Relaxed point defects in BeCdSi2As4 (I-42m)

Each is one defect in a periodic cell, named by the atoms that it adds and removes. Nearby atoms may have rearranged, and its site needn't be the most stable one. Unless it was free, the lattice is the bulk crystal's, which may come from another functional.

One As vacancy (As23Be6Cd6Si12, charge -3), loosely relaxed in r2SCAN:
47
Lattice="2.7573 -8.2719 -5.5833 2.7573 8.2719 -5.5833 8.2719 -2.7573 5.5833" pbc="T T T"
Si 5.532 -2.744 -8.325
As 7.11 -1.494 -7.052
As 4.071 1.599 -7.06
As 4.169 -4.112 -6.851
Cd 5.541 -0.004 -5.656
Be 8.174 -2.873 -5.616
Be 2.792 -2.763 -5.64
Cd 11.047 -0.023 -5.551
Be 2.797 2.773 -5.612
Cd 4.441 -6.595 -4.782
As 6.801 -4.23 -4.3
As 12.715 -3.833 -4.18
As 9.47 -1.574 -4.194
As 4.017 -1.48 -4.173
As 7.035 1.543 -4.202
As 4.024 4.021 -4.166
Si 2.856 -5.428 -2.953
Si 5.585 -8.197 -2.93
Si 8.266 -5.487 -2.824
Si 5.543 -2.769 -2.826
Si 11.097 -2.695 -2.814
Si 2.803 0.047 -2.75
Si 8.285 0.022 -2.837
Si 5.49 2.726 -2.744
As 9.852 -4.235 -1.47
As 1.259 -1.245 -1.466
As 6.775 -1.192 -1.456
As 9.803 -9.777 -1.447
As 6.838 -6.741 -1.397
As 4.273 -4.185 -1.397
As 9.803 1.26 -1.439
As 6.781 4.262 -1.426
As 4.098 1.399 -1.241
Be 5.537 -5.486 -0.079
Be 5.514 0.06 -0.051
Cd 2.783 -2.68 0.045
Cd 8.304 -2.73 -0.02
Cd 8.38 2.857 0.046
As 9.763 -6.681 1.384
As 6.753 -4.272 1.374
As 4.381 -1.23 1.415
As 9.818 -1.211 1.421
As 6.826 1.279 1.405
Si 8.271 -5.494 2.738
Si 5.528 -2.762 2.759
Si 8.342 0.052 2.848
Be 8.365 -2.679 5.38

One As vacancy (As23Be6Cd6Si12, charge +1), relaxed in r2SCAN:
47
Lattice="2.7573 -8.2719 -5.5833 2.7573 8.2719 -5.5833 8.2719 -2.7573 5.5833" pbc="T T T"
Si 5.572 -2.783 -8.324
As 7.105 -1.44 -7.084
As 4.099 1.589 -7.118
As 4.106 -4.108 -6.84
Be 8.205 -2.81 -5.616
Cd 10.988 -0.072 -5.56
Cd 5.513 -0.001 -5.632
Be 2.81 2.777 -5.614
Be 8.254 2.764 -5.572
Cd 5.53 5.524 -5.529
Cd 4.986 -6.054 -4.813
As 6.877 -4.127 -4.249
As 9.436 -1.561 -4.176
As 3.997 -1.497 -4.176
As 4.022 3.993 -4.151
As 12.678 -3.909 -4.113
As 6.975 1.533 -4.146
Si 5.639 -8.208 -2.909
Si 2.814 -5.38 -2.938
Si 8.305 -5.47 -2.823
Si 5.535 -2.725 -2.815
Si 11.057 -2.695 -2.825
Si 2.792 0.037 -2.79
Si 8.26 0.02 -2.812
Si 5.47 2.756 -2.713
As 9.777 -9.761 -1.467
As 1.298 -1.297 -1.474
As 6.78 -6.726 -1.433
As 4.284 -4.249 -1.445
As 9.841 -4.233 -1.448
As 6.767 -1.205 -1.425
As 9.805 1.243 -1.437
As 6.766 4.286 -1.4
As 4.131 1.308 -1.235
Be 10.838 5.281 -0.294
Be 11.047 -5.502 -0.05
Cd 8.3 -2.729 -0.016
Be 5.557 0.049 -0.02
Cd 8.369 2.834 0.023
As 9.746 -6.703 1.308
As 6.768 -4.264 1.381
As 4.368 -1.234 1.355
As 9.826 -1.22 1.402
As 6.827 1.284 1.412
Si 8.261 -5.52 2.754
Si 5.527 -2.777 2.771
Si 8.341 0.042 2.795

One As vacancy (As23Be6Cd6Si12, charge -1), relaxed in r2SCAN:
47
Lattice="2.7573 -8.2719 -5.5833 2.7573 8.2719 -5.5833 8.2719 -2.7573 5.5833" pbc="T T T"
Si 5.555 -2.784 -8.309
As 7.098 -1.454 -7.074
As 4.097 1.608 -7.113
As 4.113 -4.113 -6.852
Cd 5.511 0.002 -5.656
Be 8.176 -2.825 -5.638
Be 2.819 2.782 -5.645
Cd 11.013 -0.036 -5.526
Cd 4.889 -6.149 -4.632
As 6.848 -4.167 -4.257
As 9.44 -1.573 -4.18
As 4.007 -1.498 -4.184
As 6.983 1.538 -4.175
As 4.027 4.016 -4.163
As 12.68 -3.895 -4.119
Si 5.619 -8.216 -2.993
Si 2.821 -5.395 -3.032
Si 8.271 -5.497 -2.805
Si 5.521 -2.759 -2.802
Si 11.061 -2.689 -2.809
Si 2.812 0.042 -2.787
Si 8.262 0.023 -2.824
Si 5.471 2.747 -2.723
As 9.833 -4.243 -1.457
As 1.311 -1.275 -1.451
As 9.787 -9.752 -1.447
As 6.803 -6.781 -1.407
As 4.246 -4.232 -1.429
As 6.777 -1.215 -1.438
As 9.796 1.263 -1.432
As 6.775 4.284 -1.406
As 4.123 1.333 -1.244
Be 10.885 5.331 -0.274
Be 5.504 -5.513 -0.055
Be 11.042 -5.512 -0.062
Be 5.551 0.047 -0.052
Cd 8.299 -2.743 -0.012
Cd 8.361 2.846 0.029
Cd 2.832 -2.717 0.074
As 9.725 -6.654 1.356
As 6.752 -4.278 1.379
As 4.43 -1.24 1.409
As 9.834 -1.218 1.389
As 6.821 1.283 1.403
Si 8.255 -5.485 2.752
Si 5.553 -2.776 2.765
Si 8.348 0.052 2.796

One As vacancy (As23Be6Cd6Si12, charge -2, atomic moments summing to 0.5 μB), loosely relaxed in r2SCAN:
47
Lattice="2.7573 -8.2719 -5.5833 2.7573 8.2719 -5.5833 8.2719 -2.7573 5.5833" pbc="T T T"
Si 5.54 -2.753 -8.326
As 7.105 -1.481 -7.054
As 4.074 1.603 -7.083
As 4.135 -4.102 -6.869
Cd 5.529 0.006 -5.657
Be 8.166 -2.865 -5.618
Be 2.805 2.785 -5.626
Cd 11.03 -0.034 -5.535
Cd 4.573 -6.484 -4.69
As 6.793 -4.229 -4.296
As 12.709 -3.85 -4.167
As 9.45 -1.578 -4.189
As 4.009 -1.49 -4.191
As 7.008 1.543 -4.183
As 4.027 4.028 -4.168
Si 2.812 -5.398 -2.979
Si 5.623 -8.238 -2.942
Si 8.255 -5.499 -2.831
Si 5.524 -2.775 -2.832
Si 11.08 -2.696 -2.819
Si 2.81 0.043 -2.778
Si 8.274 0.02 -2.83
Si 5.48 2.745 -2.734
As 9.832 -4.245 -1.477
As 6.771 -1.214 -1.458
As 9.814 -9.76 -1.433
As 6.818 -6.766 -1.399
As 4.255 -4.211 -1.416
As 1.29 -1.238 -1.447
As 9.8 1.268 -1.435
As 6.784 4.278 -1.415
As 4.121 1.356 -1.255
Be 5.517 -5.501 -0.063
Be 11.046 -5.515 -0.068
Be 5.54 0.048 -0.056
Cd 8.305 -2.734 -0.024
Cd 8.377 2.859 0.04
Cd 2.812 -2.692 0.056
As 9.736 -6.656 1.374
As 6.76 -4.271 1.377
As 4.422 -1.244 1.418
As 9.826 -1.212 1.4
As 6.825 1.283 1.394
Si 8.265 -5.473 2.756
Si 5.562 -2.768 2.772
Si 8.339 0.054 2.813
Be 8.35 -2.704 5.416

One Be vacancy (As24Be5Cd6Si12, charge -2), relaxed in r2SCAN:
47
Lattice="2.7573 -8.2719 -5.5833 2.7573 8.2719 -5.5833 8.2719 -2.7573 5.5833" pbc="T T T"
Si 5.468 -2.762 -8.37
As 3.993 -4.051 -6.976
As 7.043 -1.537 -6.993
As 4 1.533 -6.987
Be 8.275 -2.778 -5.596
Cd 5.518 -0.01 -5.607
Cd 5.441 -5.61 -5.493
As 3.879 -7.156 -4.159
As 7.016 -4.017 -4.176
As 12.663 -3.89 -4.151
As 4.012 -1.542 -4.19
As 9.528 -1.541 -4.159
As 7.027 1.519 -4.181
As 4.002 4.019 -4.176
Si 5.499 -8.227 -2.799
Si 2.811 -5.531 -2.798
Si 8.273 -5.523 -2.784
Si 5.526 -2.755 -2.789
Si 11.052 -2.803 -2.782
Si 2.741 -0.044 -2.803
Si 8.297 0.012 -2.796
Si 5.515 2.775 -2.792
As 6.785 -6.768 -1.374
As 9.778 -4.288 -1.382
As 4.284 -4.246 -1.378
As 6.771 -1.222 -1.412
As 1.146 -1.132 -1.415
As 4.254 1.248 -1.426
As 9.793 1.27 -1.407
As 6.785 4.28 -1.414
Cd 8.341 -8.374 -0.066
Cd 2.687 -2.684 -0.076
Be 11.027 -5.562 -0.011
Be 5.53 -5.51 -0.005
Cd 8.261 -2.758 0.027
Be 5.505 0.022 -0.026
Be 11.03 0.01 -0.013
Cd 8.349 2.843 0.076
As 9.79 -6.801 1.401
As 6.744 -4.284 1.425
As 4.238 -1.208 1.381
As 9.792 -1.224 1.405
As 6.761 1.273 1.383
Si 8.332 -5.493 2.792
Si 5.521 -2.695 2.777
Si 8.219 -0.021 2.795
As 7.126 -1.635 4.156

One Be vacancy (As24Be5Cd6Si12, charge -1, atomic moments summing to 0.6 μB), relaxed in r2SCAN:
47
Lattice="2.7573 -8.2719 -5.5833 2.7573 8.2719 -5.5833 8.2719 -2.7573 5.5833" pbc="T T T"
Si 5.468 -2.757 -8.355
As 4.001 -4.052 -6.959
As 7.043 -1.542 -6.98
As 4 1.533 -6.986
Be 8.273 -2.786 -5.593
Cd 11.129 -0.137 -5.598
Cd 5.512 -0.012 -5.602
Be 8.266 2.745 -5.589
Cd 5.444 -5.611 -5.475
As 7.015 -4.021 -4.168
As 9.524 -1.562 -4.153
As 3.998 -1.539 -4.181
As 7.018 1.515 -4.178
As 3.987 4.024 -4.168
As 3.887 -7.155 -4.138
As 12.662 -3.893 -4.134
Si 5.501 -8.236 -2.779
Si 2.807 -5.532 -2.784
Si 8.279 -5.525 -2.778
Si 5.522 -2.751 -2.785
Si 11.052 -2.806 -2.772
Si 2.755 0.02 -2.843
Si 8.297 0.012 -2.803
Si 5.517 2.78 -2.796
As 1.09 -1.071 -1.48
As 6.806 -6.79 -1.358
As 9.783 -4.295 -1.379
As 4.257 -4.225 -1.365
As 6.77 -1.217 -1.42
As 4.254 1.261 -1.421
As 9.78 1.278 -1.409
As 6.787 4.269 -1.406
Be 11.025 -5.559 -0.007
Cd 8.264 -2.754 0
Cd 2.651 -2.64 -0.027
Be 5.51 0.021 -0.031
Be 11.044 0.033 -0.036
Cd 8.35 2.841 0.1
As 9.802 -6.792 1.411
As 6.739 -4.288 1.376
As 4.256 -1.198 1.4
As 9.801 -1.207 1.356
As 6.763 1.256 1.399
Si 5.511 -2.757 2.746
Si 8.271 -5.507 2.755
Si 8.278 -0.009 2.768
As 7.19 -1.693 4.112

One Cd vacancy (As24Be6Cd5Si12, charge -2), loosely relaxed in r2SCAN:
47
Lattice="2.7573 -8.2719 -5.5833 2.7573 8.2719 -5.5833 8.2719 -2.7573 5.5833" pbc="T T T"
Si 5.567 -2.705 -8.328
Si 8.228 -0.034 -8.321
Si 5.484 2.718 -8.32
As 4.013 -3.977 -6.993
As 6.873 -1.344 -6.834
As 4.182 1.354 -6.833
Cd 5.524 -5.516 -5.578
Be 2.825 -2.7 -5.562
Be 8.238 -2.705 -5.638
Be 2.796 2.694 -5.64
Be 8.202 2.694 -5.585
Cd 5.501 5.487 -5.587
As 6.842 1.339 -4.354
As 4.185 -1.336 -4.341
As 4.004 -7.029 -4.161
As 7.041 -3.969 -4.179
As 12.545 -3.995 -4.169
As 9.532 -1.523 -4.169
As 3.972 3.989 -4.158
Si 5.476 -2.704 -2.855
Si 2.814 -0.035 -2.87
Si 8.226 0.03 -2.88
Si 5.546 2.713 -2.871
Si 8.276 -5.502 -2.797
Si 8.262 5.513 -2.802
Si 11.086 -2.706 -2.739
As 9.792 -9.784 -1.417
As 6.757 -6.75 -1.412
As 4.28 -4.271 -1.437
As 9.805 -4.275 -1.408
As 1.264 -1.227 -1.438
As 6.762 -1.241 -1.427
As 4.269 1.246 -1.432
As 9.798 1.203 -1.445
As 6.734 4.283 -1.435
Cd 8.294 -8.24 0.025
Cd 8.234 -2.79 0.002
Be 0.013 -0.002 -0.011
Be 5.503 -0.008 -0.034
Cd 8.289 2.76 -0.031
As 9.836 -6.721 1.428
As 6.71 -4.324 1.419
As 9.783 -1.253 1.39
As 4.25 -1.235 1.415
As 6.754 1.237 1.399
Si 8.28 -5.518 2.791
Si 8.289 0.011 2.784

One Cd vacancy (As24Be6Cd5Si12, charge -1, atomic moments summing to 0.6 μB), relaxed in r2SCAN:
47
Lattice="2.7573 -8.2719 -5.5833 2.7573 8.2719 -5.5833 8.2719 -2.7573 5.5833" pbc="T T T"
Si 5.536 -2.724 -8.353
Si 8.246 -0.006 -8.355
Si 5.509 2.739 -8.342
As 4.004 -3.974 -6.989
As 6.893 -1.365 -6.888
As 4.173 1.36 -6.878
Cd 5.534 -5.508 -5.587
Be 8.228 -2.702 -5.565
Be 2.805 2.684 -5.576
Be 8.197 2.683 -5.563
Cd 5.503 5.488 -5.597
Be 2.836 -2.688 -5.542
As 6.835 1.324 -4.352
As 4.196 -1.325 -4.341
As 4.001 -7.023 -4.176
As 7.023 -3.971 -4.157
As 12.537 -3.999 -4.184
As 9.529 -1.501 -4.161
As 3.992 3.988 -4.154
Si 2.82 -0.051 -2.862
Si 8.221 0.039 -2.868
Si 5.553 2.701 -2.867
Si 8.279 -5.498 -2.788
Si 5.46 -2.694 -2.845
Si 11.066 -2.73 -2.763
As 9.792 -9.785 -1.418
As 6.749 -6.746 -1.409
As 4.29 -4.28 -1.427
As 9.812 -4.274 -1.402
As 1.259 -1.227 -1.433
As 6.758 -1.236 -1.432
As 4.274 1.24 -1.437
As 9.828 1.18 -1.439
As 6.699 4.313 -1.437
Cd 8.295 -8.24 0.014
Cd 8.232 -2.787 0.004
Be 0.009 -0.001 -0.01
Be 5.509 -0.002 -0.027
Cd 8.275 2.753 -0.047
As 9.835 -6.722 1.415
As 6.71 -4.327 1.419
As 9.785 -1.268 1.407
As 4.255 -1.238 1.401
As 6.751 1.241 1.402
Si 8.289 -5.517 2.789
Si 5.507 -2.754 2.779
Si 8.289 0.01 2.784

One Si vacancy (As24Be6Cd6Si11, charge -4), loosely relaxed in r2SCAN:
47
Lattice="2.7573 -8.2719 -5.5833 2.7573 8.2719 -5.5833 8.2719 -2.7573 5.5833" pbc="T T T"
Si 5.503 -2.781 -8.378
As 3.971 1.566 -7.14
As 7.017 -1.54 -6.998
As 3.994 -3.999 -6.933
Cd 5.418 0.065 -5.697
Be 8.254 -2.769 -5.589
Cd 5.417 -5.611 -5.431
As 7.027 1.549 -4.255
As 7.02 -3.996 -4.163
As 12.517 -4.012 -4.156
As 4.045 -1.487 -4.155
As 9.515 -1.507 -4.196
As 3.992 3.988 -4.221
As 3.919 -7.078 -3.999
Si 5.481 -8.293 -2.883
Si 8.232 -5.542 -2.771
Si 2.774 -0.001 -2.784
Si 8.295 0.049 -2.843
Si 5.517 2.761 -2.837
Si 5.518 -2.768 -2.7
Si 11.011 -2.73 -2.711
As 4.295 -4.335 -1.58
As 9.803 1.282 -1.458
As 6.755 -6.824 -1.41
As 9.752 -4.295 -1.421
As 1.26 -1.243 -1.404
As 6.802 -1.17 -1.439
As 4.263 1.288 -1.394
As 6.752 4.272 -1.413
As 9.788 -9.812 -1.332
Be 5.528 -5.442 -0.101
Cd 2.861 -2.839 -0.112
Be 11.008 -0.062 -0.088
Be 10.968 -5.482 0.048
Cd 8.257 -2.745 -0.002
Be 5.512 -0.008 -0.015
Cd 8.268 2.725 0.006
Cd 8.366 -8.151 0.122
Be 0.084 -0.028 0.053
As 6.736 -4.258 1.422
As 4.28 -1.282 1.41
As 9.775 -1.22 1.435
As 6.746 1.212 1.444
As 9.885 -6.709 1.556
Si 8.334 -5.488 2.688
Si 5.534 -2.751 2.799
Si 8.262 -0.013 2.857

One Si vacancy (As24Be6Cd6Si11, charge -3, atomic moments summing to 0.6 μB), loosely relaxed in r2SCAN:
47
Lattice="2.7573 -8.2719 -5.5833 2.7573 8.2719 -5.5833 8.2719 -2.7573 5.5833" pbc="T T T"
Be 5.574 -0.036 -11.093
Si 5.504 -2.778 -8.376
Si 8.237 -0.023 -8.422
As 4.011 1.613 -7.223
As 7 -1.534 -6.978
As 3.993 -4 -6.94
Cd 5.384 0.092 -5.699
Be 8.255 -2.765 -5.586
Cd 5.438 -5.59 -5.45
As 7.029 -3.995 -4.164
As 12.509 -4.025 -4.157
As 4.044 -1.487 -4.153
As 9.514 -1.508 -4.201
As 7.01 1.545 -4.24
As 3.996 3.986 -4.218
As 3.947 -7.079 -4.029
Si 8.252 -5.53 -2.774
Si 2.773 -0.004 -2.777
Si 8.288 0.038 -2.848
Si 5.512 2.765 -2.824
Si 5.529 -2.762 -2.715
Si 11.018 -2.723 -2.723
As 4.283 -4.378 -1.645
As 9.805 1.259 -1.456
As 6.745 -6.781 -1.402
As 9.765 -4.287 -1.416
As 1.273 -1.251 -1.377
As 6.797 -1.175 -1.431
As 4.266 1.278 -1.39
As 6.749 4.275 -1.408
As 9.786 -9.82 -1.34
Be 5.503 -5.43 -0.057
Cd 2.879 -2.874 -0.105
Be 11.038 -0.073 -0.079
Be 10.987 -5.479 0.046
Cd 8.263 -2.743 0.001
Be 5.509 -0.009 -0.004
Cd 8.265 2.715 0
Cd 8.353 -8.167 0.108
As 6.738 -4.247 1.43
As 4.265 -1.285 1.406
As 9.786 -1.229 1.435
As 6.746 1.208 1.446
As 9.855 -6.696 1.53
Si 8.32 -5.488 2.722
Si 5.524 -2.75 2.807
Si 8.267 -0.017 2.848

One interstitial As atom (As25Be6Cd6Si12, charge +1), loosely relaxed in r2SCAN:
49
Lattice="2.7573 -8.2719 -5.5833 2.7573 8.2719 -5.5833 8.2719 -2.7573 5.5833" pbc="T T T"
Si 5.54 -2.726 -8.378
Si 8.493 -0.196 -8.22
Si 5.305 2.994 -8.242
As 3.992 -3.944 -6.986
As 7.046 -1.561 -6.923
As 3.97 1.541 -6.928
Cd 5.675 -5.396 -5.686
Cd 5.517 0 -5.576
Be 8.234 2.713 -5.609
Be 8.294 -2.798 -5.55
Cd 11.044 -0.01 -5.549
Cd 5.5 5.512 -5.541
As 4.866 -7.802 -4.671
As 3.22 -6.142 -4.694
As 3.992 -1.524 -4.158
As 9.511 -1.516 -4.153
As 7.034 1.507 -4.175
As 7.058 -3.99 -4.103
As 12.582 -3.927 -4.137
As 3.983 3.985 -4.145
Si 8.298 -5.53 -2.755
Si 5.507 -2.748 -2.766
Si 11.032 -2.718 -2.77
Si 2.735 -0.016 -2.784
Si 8.268 0.003 -2.784
Si 5.541 2.749 -2.801
Si 10.885 2.799 -2.791
Si 8.302 5.384 -2.787
As 9.746 -9.843 -1.427
As 6.775 -6.752 -1.379
As 4.265 -4.269 -1.391
As 9.814 -4.269 -1.4
As 1.196 -1.296 -1.434
As 6.767 -1.24 -1.404
As 4.335 1.197 -1.429
As 9.749 1.238 -1.384
As 6.757 4.235 -1.381
Be 11.007 5.476 -0.059
Be 11.009 -5.498 0.026
Cd 8.269 -2.773 0.02
Be 5.547 -0.037 0.028
Be 10.989 0.009 0.028
Cd 8.293 2.773 0.079
As 6.709 -4.307 1.363
As 9.772 -1.248 1.439
As 9.645 -6.602 1.451
As 4.404 -1.368 1.456
As 6.764 1.222 1.452
Si 8.269 -0.023 2.82

One interstitial As atom (As25Be6Cd6Si12, charge +3), loosely relaxed in r2SCAN:
49
Lattice="2.7573 -8.2719 -5.5833 2.7573 8.2719 -5.5833 8.2719 -2.7573 5.5833" pbc="T T T"
Si 5.477 2.763 -8.37
Si 5.53 -2.717 -8.348
Si 8.192 0.075 -8.305
As 7.014 -1.482 -6.953
As 3.986 1.516 -6.991
As 4.097 -3.962 -6.901
Be 2.755 -8.256 -5.578
Be 8.223 -2.712 -5.554
Cd 5.531 0.064 -5.555
Cd 5.395 5.458 -5.598
Cd 5.536 -5.547 -5.498
Be 2.814 -2.778 -5.533
Cd 11.002 0.047 -5.535
As 12.561 -3.99 -4.189
As 4.012 -1.469 -4.155
As 9.504 -1.517 -4.154
As 3.952 -7.016 -4.142
As 6.997 -3.931 -4.135
As 7.059 1.563 -4.124
As 3.944 3.941 -4.109
Si 8.174 -5.478 -2.775
Si 5.41 -2.821 -2.789
Si 11.071 -2.731 -2.834
Si 2.738 -0.015 -2.77
Si 8.357 0.064 -2.798
Si 5.505 2.746 -2.749
Si 8.156 5.5 -2.671
As 9.955 -4.426 -1.551
As 6.738 -1.238 -1.455
As 9.76 -9.755 -1.351
As 6.736 -6.722 -1.371
As 4.211 -4.286 -1.379
As 1.222 -1.193 -1.397
As 4.229 1.233 -1.407
As 9.809 1.311 -1.41
As 6.662 4.251 -1.312
Cd 8.53 -2.954 -0.232
Be 11.038 0.036 -0.09
Be 5.494 -5.483 -0.032
Be 5.392 -0.019 -0.012
Cd 8.28 2.781 0.003
As 6.947 -1.427 1.111
As 9.795 -6.724 1.423
As 6.704 -4.239 1.454
As 4.111 -1.287 1.476
As 9.789 -1.106 1.455
As 6.732 1.313 1.453
Si 8.319 -5.472 2.796
Si 8.284 0.125 2.919

One interstitial As atom (As25Be6Cd6Si12, charge -1), loosely relaxed in r2SCAN:
49
Lattice="2.7573 -8.2719 -5.5833 2.7573 8.2719 -5.5833 8.2719 -2.7573 5.5833" pbc="T T T"
Si 5.531 -2.731 -8.381
Si 5.318 2.991 -8.266
Si 8.492 -0.203 -8.246
As 4.025 -3.961 -7
As 7.07 -1.583 -6.92
As 3.984 1.552 -6.906
Be 2.749 -2.762 -5.569
Be 8.312 -2.817 -5.552
Cd 5.528 -0.025 -5.59
Be 8.24 2.698 -5.641
Be 2.793 -8.239 -5.519
Cd 5.597 -5.418 -5.534
As 3.127 -6.153 -4.658
As 4.873 -7.876 -4.639
As 3.999 -1.523 -4.156
As 9.531 -1.516 -4.152
As 7.034 1.505 -4.19
As 4.002 4.004 -4.171
As 7.077 -3.983 -4.082
As 12.603 -3.913 -4.127
Si 5.513 -2.743 -2.754
Si 11.051 -2.717 -2.753
Si 2.725 -0.014 -2.776
Si 8.271 0.004 -2.789
Si 5.526 2.736 -2.81
Si 10.897 2.806 -2.829
Si 8.301 5.382 -2.836
Si 8.3 -5.534 -2.735
As 1.142 -1.272 -1.453
As 6.803 -6.787 -1.364
As 4.265 -4.254 -1.386
As 9.811 -4.256 -1.374
As 6.755 -1.218 -1.392
As 4.276 1.256 -1.426
As 9.754 1.25 -1.4
As 6.773 4.222 -1.406
Cd 8.342 -8.317 0.01
Cd 2.72 -2.72 -0.016
Cd 8.262 -2.749 0.026
Be 5.495 -0.004 0.012
Be 10.99 0.017 0.031
Cd 8.311 2.789 0.087
As 6.701 -4.326 1.332
As 9.642 -6.6 1.435
As 4.4 -1.388 1.429
As 9.771 -1.231 1.439
As 6.759 1.237 1.443
Si 8.253 -0.021 2.829
As 6.996 -1.63 4.122

One interstitial As atom (As25Be6Cd6Si12, charge -3), relaxed in r2SCAN:
49
Lattice="2.7573 -8.2719 -5.5833 2.7573 8.2719 -5.5833 8.2719 -2.7573 5.5833" pbc="T T T"
Si 5.522 -2.69 -8.418
Si 5.388 2.745 -8.411
As 4.033 -3.978 -7.086
As 6.998 -1.431 -7.001
As 3.872 1.529 -7.009
Cd 5.522 -5.649 -5.788
Be 8.222 -2.698 -5.593
Cd 10.999 -0.077 -5.612
Cd 5.434 0.064 -5.538
Be 8.202 2.741 -5.549
Cd 5.616 5.464 -5.495
As 6.933 -4.044 -4.318
As 3.96 -1.65 -4.265
As 3.964 -6.997 -4.201
As 12.528 -3.939 -4.23
As 3.955 4.01 -4.18
As 9.403 -1.471 -4.107
As 6.992 1.517 -4.084
As 9.371 -6.779 -3.974
As 2.003 1.437 -3.758
Si 5.376 -2.957 -2.982
Si 5.508 -8.199 -2.81
Si 10.974 -2.736 -2.839
Si 8.099 -5.326 -2.739
Si 5.492 2.77 -2.747
Si 3.007 -0.236 -2.629
Si 8.127 -0.031 -2.534
As 9.928 1.477 -1.572
As 9.863 -9.747 -1.502
As 4.184 -4.379 -1.472
As 6.52 -1.611 -1.532
As 6.713 -6.715 -1.353
As 9.755 -4.221 -1.428
As 6.729 4.352 -1.404
As 1.345 -1.292 -1.344
As 4.517 1.112 -1.32
Be 10.993 -5.567 -0.156
Be 10.83 0.04 -0.035
Cd 8.235 2.764 -0.022
As 8.355 -0.238 0.105
Be 5.848 -0.011 0.09
Cd 8.518 -2.779 0.237
As 9.766 -6.739 1.303
As 6.719 -4.182 1.37
As 4.337 -1.151 1.412
Si 8.362 0.041 2.557
Si 8.392 -5.35 2.686
Si 5.517 -2.7 2.791
Be 8.305 -2.742 5.511

One interstitial As atom (As25Be6Cd6Si12, charge +2, atomic moments summing to 0.5 μB), loosely relaxed in r2SCAN:
49
Lattice="2.7573 -8.2719 -5.5833 2.7573 8.2719 -5.5833 8.2719 -2.7573 5.5833" pbc="T T T"
Si 5.48 2.776 -8.372
Si 5.521 -2.737 -8.344
Si 8.161 0.082 -8.309
As 4.05 -4.004 -6.952
As 3.999 1.521 -6.99
As 6.997 -1.486 -6.948
Be 8.229 -2.71 -5.562
Cd 5.426 5.489 -5.577
Cd 5.527 -5.527 -5.512
Be 2.814 -2.794 -5.548
Cd 5.521 0.055 -5.537
As 12.563 -3.992 -4.184
As 9.514 -1.512 -4.162
As 3.94 -7.001 -4.148
As 6.99 -3.914 -4.138
As 4.016 -1.496 -4.148
As 7.057 1.564 -4.123
As 3.965 3.956 -4.12
Si 8.168 -5.444 -2.783
Si 5.426 -2.8 -2.778
Si 11.073 -2.731 -2.826
Si 2.778 -0.031 -2.764
Si 8.351 0.057 -2.794
Si 5.507 2.755 -2.746
Si 8.161 5.512 -2.72
As 9.938 -4.404 -1.528
As 9.754 -9.77 -1.371
As 6.721 -6.707 -1.381
As 4.217 -4.275 -1.375
As 1.229 -1.206 -1.403
As 6.744 -1.218 -1.439
As 4.245 1.238 -1.39
As 9.811 1.278 -1.38
As 6.682 4.265 -1.329
Cd 8.531 -2.931 -0.183
Be 11.044 0.008 -0.053
Be 11.027 -11.017 -0.005
Cd 8.243 -8.22 0.017
Be 5.498 -5.474 -0.018
Be 5.407 0.019 0.025
Cd 8.274 2.776 0.005
As 6.916 -1.426 1.129
As 9.79 -6.734 1.42
As 6.739 -4.266 1.459
As 4.101 -1.231 1.489
As 9.839 -1.192 1.452
As 6.695 1.351 1.458
Si 8.312 -5.508 2.81
Si 8.252 0.06 2.82

One interstitial Be atom (As24Be7Cd6Si12, charge +1, atomic moments summing to 0.4 μB), loosely relaxed in r2SCAN:
49
Lattice="2.7573 -8.2719 -5.5833 2.7573 8.2719 -5.5833 8.2719 -2.7573 5.5833" pbc="T T T"
Si 5.551 -2.757 -8.398
As 4.042 -3.993 -6.996
As 7.049 -1.502 -7.021
As 4.042 1.526 -7.003
Cd 5.539 -5.55 -5.597
Be 2.782 -2.77 -5.611
Be 8.289 -2.754 -5.648
Be 13.737 -2.747 -5.569
Cd 5.515 -0.022 -5.584
Be 2.805 2.749 -5.614
Be 8.329 2.682 -5.571
Cd 11.057 0.001 -5.438
As 3.934 -6.98 -4.208
As 7.031 -3.965 -4.231
As 12.529 -4.017 -4.177
As 9.503 -1.559 -4.177
As 4.005 -1.544 -4.168
As 7.05 1.488 -4.187
As 4.03 3.992 -4.186
Si 5.407 -8.272 -2.921
Si 8.286 5.359 -2.912
Si 2.781 -5.501 -2.809
Si 8.303 -5.412 -2.834
Si 5.535 -2.766 -2.799
Si 11.061 -2.743 -2.788
Si 2.773 -0.02 -2.802
Si 8.294 -0.011 -2.801
Si 5.539 2.741 -2.815
Be 8.237 -8.33 -2.579
As 6.796 -6.804 -1.534
As 4.354 -4.333 -1.407
As 9.821 -4.261 -1.406
As 6.787 -1.259 -1.42
As 1.213 -1.196 -1.406
As 4.293 1.221 -1.434
As 9.825 1.205 -1.419
As 6.767 4.253 -1.426
Cd 2.747 -2.802 -0.101
Be 5.509 -0.043 -0.068
Cd 8.309 2.741 -0.058
Cd 8.276 -2.772 0.014
As 9.846 -6.73 1.432
As 6.839 -4.376 1.394
As 4.266 -1.269 1.428
As 9.848 -1.26 1.37
As 6.744 1.194 1.445
Si 8.313 -5.537 2.787
Si 8.394 -0.008 2.76
As 6.99 -1.524 4.053
